Relaxed structures: Pnma Co2Si(001) on Fm-3m LaS(100)

7 cells of Co2Si(001) on 7 of LaS(100), with [110] along [001]; the film is strained by +1.1% and −3.1% in the plane and +1.1% along its normal. The learned potential PET-MAD placed the film on the substrate, for up to three pairs of terminations. DFT then relaxed up to 6 Å on each side of the interface, with the rest of the substrate held and the rest of the film rigid, and the same atoms of each slab alone.

The interface (112 Co, 28 La, 28 S and 56 Si atoms), relaxed in r2SCAN+rVV10:
224
Lattice="4.1477 4.1477 0 -16.5907 12.443 0 0 0 38.4" pbc="T T F"
S -0.001 0.006 7.123
S -4.149 4.153 7.123
S -0.001 4.153 7.123
S -8.297 8.301 7.123
S -4.149 8.301 7.123
S -12.444 12.449 7.123
S -8.297 12.449 7.123
La -2.076 2.08 7.37
La 2.072 2.08 7.37
La -6.224 6.227 7.37
La -2.076 6.227 7.37
La -10.371 10.375 7.37
La -6.224 10.375 7.37
La -10.371 14.523 7.37
La 0 0.004 10.168
S -2.076 2.078 10.177
S 2.072 2.078 10.177
La -4.148 4.152 10.168
La 0 4.152 10.168
S -6.224 6.226 10.177
S -2.076 6.226 10.177
La -8.295 8.3 10.168
La -4.148 8.3 10.168
S -10.371 10.374 10.177
S -6.224 10.374 10.177
La -12.443 12.447 10.168
La -8.295 12.447 10.168
S -10.371 14.521 10.177
La -2.036 2.092 13.024
La -2.118 6.186 13.021
S -4.192 4.111 13.141
S 0.042 4.163 13.144
La -6.347 6.106 13.092
La -6.317 10.282 13.085
La -10.357 10.367 13.098
La -14.389 14.61 13.109
La -10.258 14.597 13.09
S -8.393 8.196 13.195
S -4.278 8.185 13.164
S -8.284 12.444 13.198
S -16.465 12.534 13.159
S -12.33 12.534 13.19
S -2.025 2.068 15.777
S -2.135 6.196 15.762
S -6.497 10.128 15.93
S -10.332 10.375 15.934
S -10.046 14.757 15.928
S -6.587 5.857 15.976
S -14.172 14.811 16.03
La -16.223 12.64 16.243
La -4.191 4.115 16.296
La 0.02 4.158 16.269
La -4.561 8.033 16.274
La -8.568 8.073 16.375
La -8.257 12.446 16.402
La -12.115 12.659 16.365
Co -6.703 9.789 18.182
Co -10.324 10.317 18.192
Co -14.003 10.838 18.171
Co -13.384 15.345 18.244
Co -3.066 9.234 18.28
Co -0.252 3.923 18.529
Co -3.72 4.43 18.517
Si -0.608 1.675 18.777
Si 0.132 6.282 18.804
Si -3.316 6.894 18.757
Si -6.886 7.537 18.765
Si -10.537 8.065 18.767
Si -10.062 12.734 18.775
Si -13.72 13.187 18.788
Co -4.708 10.766 19.396
Co -8.357 11.313 19.413
Co -12.004 11.842 19.427
Co -15.714 12.457 19.366
Co 1.746 4.748 19.51
Co -5.295 6.038 19.478
Co -1.812 5.408 19.578
Co -5.011 8.395 19.732
Co -8.623 8.959 19.732
Co -12.253 9.497 19.724
Co -11.721 14.189 19.738
Co 1.349 2.361 19.813
Co -1.491 7.78 19.829
Co -2.153 3.009 19.863
Si -6.689 9.827 20.521
Si -10.303 10.371 20.535
Si -13.924 10.926 20.524
Si -3.123 9.249 20.596
Si -13.303 15.638 20.619
Si -0.214 3.807 20.777
Si -3.756 4.471 20.777
Co -0.556 1.34 21.033
Co -3.48 6.775 21.026
Co -7.026 7.376 20.996
Co -6.456 12.079 20.99
Co -10.044 12.622 20.997
Co -13.616 13.171 21.01
Co 0.074 6.119 21.062
Co -4.852 10.129 21.831
Co -8.42 10.689 21.828
Co -12.015 11.257 21.834
Co -15.564 11.842 21.848
Co 1.669 4.163 21.9
Co -1.885 4.797 21.923
Co -5.46 5.419 21.883
Si -8.737 8.254 22.148
Si -8.165 12.969 22.142
Si -11.734 13.542 22.141
Si 1.32 1.677 22.17
Si -2.216 2.296 22.189
Si -1.62 7.075 22.166
Si -5.176 7.687 22.155
Co -10.379 9.657 22.946
Co -9.801 14.38 22.95
Co -0.292 3.116 23
Co -3.852 3.732 22.999
Co -3.256 8.493 22.968
Co -6.81 9.084 22.954
Co -13.344 14.964 22.968
Co -0.591 0.743 23.41
Co 0.004 5.498 23.419
Co -3.554 6.112 23.402
Co -7.113 6.707 23.389
Co -6.52 11.433 23.381
Co -10.078 12.009 23.381
Co -13.631 12.59 23.393
Si 1.624 4.064 24.188
Si -1.931 4.657 24.188
Si -5.486 5.249 24.188
Si -4.893 9.99 24.188
Si -8.448 10.582 24.188
Si -12.004 11.175 24.188
Si -15.559 11.767 24.188
Co 1.356 1.809 24.486
Co -2.199 2.402 24.486
Co -1.607 7.142 24.486
Co -5.162 7.735 24.486
Co -8.717 8.327 24.486
Co -8.124 13.067 24.486
Co -11.68 13.66 24.486
Co -0.242 3.745 25.395
Co -3.797 4.337 25.395
Co -3.205 9.078 25.395
Co -6.76 9.67 25.395
Co -10.315 10.263 25.395
Co -13.87 10.855 25.395
Co -13.278 15.595 25.395
Si -0.511 1.49 25.693
Si 0.082 6.23 25.693
Si -3.473 6.822 25.693
Si -7.028 7.415 25.693
Si -10.584 8.008 25.693
Si -9.991 12.748 25.693
Si -13.546 13.34 25.693
Co 1.706 4.814 26.47
Co -1.849 5.407 26.47
Co -5.404 5.999 26.47
Co -4.812 10.739 26.47
Co -8.367 11.332 26.47
Co -11.922 11.924 26.47
Co -15.477 12.517 26.47
Co 1.412 2.446 26.887
Co -2.143 3.038 26.887
Co -1.551 7.779 26.887
Co -5.106 8.371 26.887
Co -8.661 8.963 26.887
Co -12.216 9.556 26.887
Co -11.624 14.296 26.887
Si -0.215 3.835 27.71
Si -3.77 4.428 27.71
Si -3.178 9.168 27.71
Si -6.733 9.761 27.71
Si -10.288 10.353 27.71
Si -13.843 10.946 27.71
Si -13.251 15.686 27.71
Co -0.543 1.361 28.002
Co 0.05 6.101 28.002
Co -3.505 6.694 28.002
Co -7.061 7.287 28.002
Co -6.468 12.027 28.002
Co -10.023 12.619 28.002
Co -13.578 13.212 28.002
Co 1.655 4.18 28.855
Co -1.901 4.773 28.855
Co -5.456 5.365 28.855
Co -4.863 10.106 28.855
Co -8.418 10.698 28.855
Co -11.974 11.291 28.855
Co -15.529 11.883 28.855
Si 1.336 1.751 29.123
Si -2.22 2.343 29.123
Si -1.627 7.084 29.123
Si -5.182 7.676 29.123
Si -8.737 8.269 29.123
Si -8.145 13.009 29.123
Si -11.7 13.601 29.123
Co -0.299 3.145 30.041
Co -3.854 3.738 30.041
Co -3.261 8.478 30.041
Co -6.816 9.07 30.041
Co -10.372 9.663 30.041
Co -9.779 14.403 30.041
Co -13.334 14.995 30.041
Co -0.585 0.749 30.381
Co 0.008 5.489 30.381
Co -3.547 6.082 30.381
Co -7.102 6.674 30.381
Co -6.51 11.414 30.381
Co -10.065 12.007 30.381
Co -13.62 12.599 30.381
Si 1.618 3.97 31.172
Si -1.937 4.562 31.172
Si -5.492 5.155 31.172
Si -4.9 9.895 31.172
Si -8.455 10.488 31.172
Si -12.01 11.08 31.172
Si -11.418 15.82 31.172
Co 1.346 1.665 31.332
Co -2.209 2.257 31.332
Co -1.617 6.998 31.332
Co -5.172 7.59 31.332
Co -8.727 8.183 31.332
Co -8.135 12.923 31.332
Co -11.69 13.515 31.332

The strained slab of Pnma Co2Si(001) alone (112 Co and 56 Si atoms), relaxed in r2SCAN+rVV10:
168
Lattice="4.1477 4.1477 0 -16.5907 12.443 0 0 0 25.92" pbc="T T F"
Co -0.233 3.812 6.51
Co -3.788 4.404 6.51
Co -3.196 9.145 6.51
Co -6.751 9.738 6.511
Co -10.306 10.33 6.511
Co -13.861 10.922 6.511
Co -13.268 15.662 6.51
Si -0.504 1.502 6.679
Si 0.089 6.243 6.679
Si -3.467 6.835 6.679
Si -7.022 7.428 6.679
Si -10.577 8.02 6.679
Si -9.985 12.76 6.679
Si -13.54 13.353 6.679
Co 1.699 4.772 7.504
Co -1.856 5.365 7.504
Co -5.411 5.957 7.504
Co -4.818 10.697 7.504
Co -8.373 11.29 7.504
Co -11.929 11.882 7.504
Co -15.484 12.475 7.504
Co 1.409 2.361 7.79
Co -2.146 2.954 7.79
Co -1.553 7.694 7.79
Co -5.109 8.287 7.79
Co -8.664 8.879 7.79
Co -12.219 9.472 7.79
Co -11.627 14.212 7.79
Si -0.225 3.794 8.726
Si -3.78 4.386 8.726
Si -3.188 9.127 8.726
Si -6.743 9.719 8.726
Si -10.298 10.312 8.726
Si -13.853 10.904 8.726
Si -13.261 15.644 8.726
Co -0.543 1.358 9.011
Co 0.05 6.098 9.011
Co -3.506 6.691 9.011
Co -7.061 7.284 9.011
Co -6.468 12.024 9.011
Co -10.023 12.616 9.011
Co -13.579 13.209 9.011
Co 1.651 4.185 9.893
Co -1.904 4.777 9.893
Co -5.459 5.37 9.893
Co -4.867 10.11 9.893
Co -8.422 10.703 9.893
Co -11.977 11.295 9.893
Co -15.532 11.888 9.893
Si 1.328 1.711 10.164
Si -2.227 2.303 10.164
Si -1.635 7.043 10.164
Si -5.19 7.636 10.164
Si -8.745 8.228 10.164
Si -8.152 12.968 10.164
Si -11.708 13.561 10.164
Co -0.303 3.117 10.993
Co -3.858 3.71 10.993
Co -3.265 8.45 10.993
Co -6.82 9.042 10.993
Co -10.376 9.635 10.993
Co -9.783 14.375 10.993
Co -13.338 14.968 10.993
Co -0.59 0.75 11.415
Co 0.002 5.49 11.415
Co -3.553 6.082 11.415
Co -7.108 6.675 11.415
Co -6.516 11.415 11.415
Co -10.071 12.008 11.415
Co -13.626 12.6 11.415
Si 1.626 4.05 12.207
Si -1.929 4.642 12.207
Si -5.484 5.235 12.207
Si -4.892 9.975 12.207
Si -8.447 10.567 12.207
Si -12.002 11.16 12.207
Si -15.557 11.752 12.207
Co 1.357 1.794 12.505
Co -2.198 2.387 12.505
Co -1.605 7.127 12.505
Co -5.16 7.72 12.505
Co -8.716 8.312 12.505
Co -8.123 13.053 12.505
Co -11.678 13.645 12.505
Co -0.241 3.73 13.415
Co -3.796 4.323 13.415
Co -3.203 9.063 13.415
Co -6.759 9.655 13.415
Co -10.314 10.248 13.415
Co -13.869 10.84 13.415
Co -13.276 15.581 13.415
Si -0.509 1.475 13.712
Si 0.083 6.215 13.712
Si -3.472 6.808 13.712
Si -7.027 7.4 13.712
Si -10.582 7.993 13.712
Si -9.989 12.733 13.712
Si -13.545 13.325 13.712
Co 1.708 4.799 14.489
Co -1.848 5.392 14.489
Co -5.403 5.984 14.489
Co -4.81 10.724 14.489
Co -8.365 11.317 14.489
Co -11.921 11.909 14.489
Co -15.476 12.502 14.489
Co 1.413 2.431 14.906
Co -2.142 3.023 14.906
Co -1.549 7.764 14.906
Co -5.105 8.356 14.906
Co -8.66 8.949 14.906
Co -12.215 9.541 14.906
Co -11.622 14.281 14.906
Si -0.214 3.821 15.73
Si -3.769 4.413 15.73
Si -3.176 9.153 15.73
Si -6.731 9.746 15.73
Si -10.287 10.338 15.73
Si -13.842 10.931 15.73
Si -13.249 15.671 15.73
Co -0.541 1.347 16.022
Co 0.051 6.087 16.022
Co -3.504 6.679 16.022
Co -7.059 7.272 16.022
Co -6.467 12.012 16.022
Co -10.022 12.604 16.022
Co -13.577 13.197 16.022
Co 1.656 4.165 16.875
Co -1.899 4.758 16.875
Co -5.454 5.351 16.875
Co -4.862 10.091 16.875
Co -8.417 10.683 16.875
Co -11.972 11.276 16.875
Co -15.527 11.868 16.875
Si 1.337 1.736 17.143
Si -2.218 2.329 17.143
Si -1.626 7.069 17.143
Si -5.181 7.661 17.143
Si -8.736 8.254 17.143
Si -8.143 12.994 17.143
Si -11.699 13.586 17.143
Co -0.297 3.13 18.061
Co -3.852 3.723 18.061
Co -3.26 8.463 18.061
Co -6.815 9.055 18.061
Co -10.37 9.648 18.061
Co -9.778 14.388 18.061
Co -13.333 14.981 18.061
Co -0.583 0.734 18.401
Co 0.009 5.474 18.401
Co -3.546 6.067 18.401
Co -7.101 6.659 18.401
Co -6.508 11.399 18.401
Co -10.064 11.992 18.401
Co -13.619 12.584 18.401
Si 1.619 3.955 19.192
Si -1.936 4.548 19.192
Si -5.491 5.14 19.192
Si -4.898 9.88 19.192
Si -8.454 10.473 19.192
Si -12.009 11.065 19.192
Si -11.416 15.805 19.192
Co 1.347 1.65 19.352
Co -2.208 2.243 19.352
Co -1.615 6.983 19.352
Co -5.17 7.575 19.352
Co -8.726 8.168 19.352
Co -8.133 12.908 19.352
Co -11.688 13.501 19.352
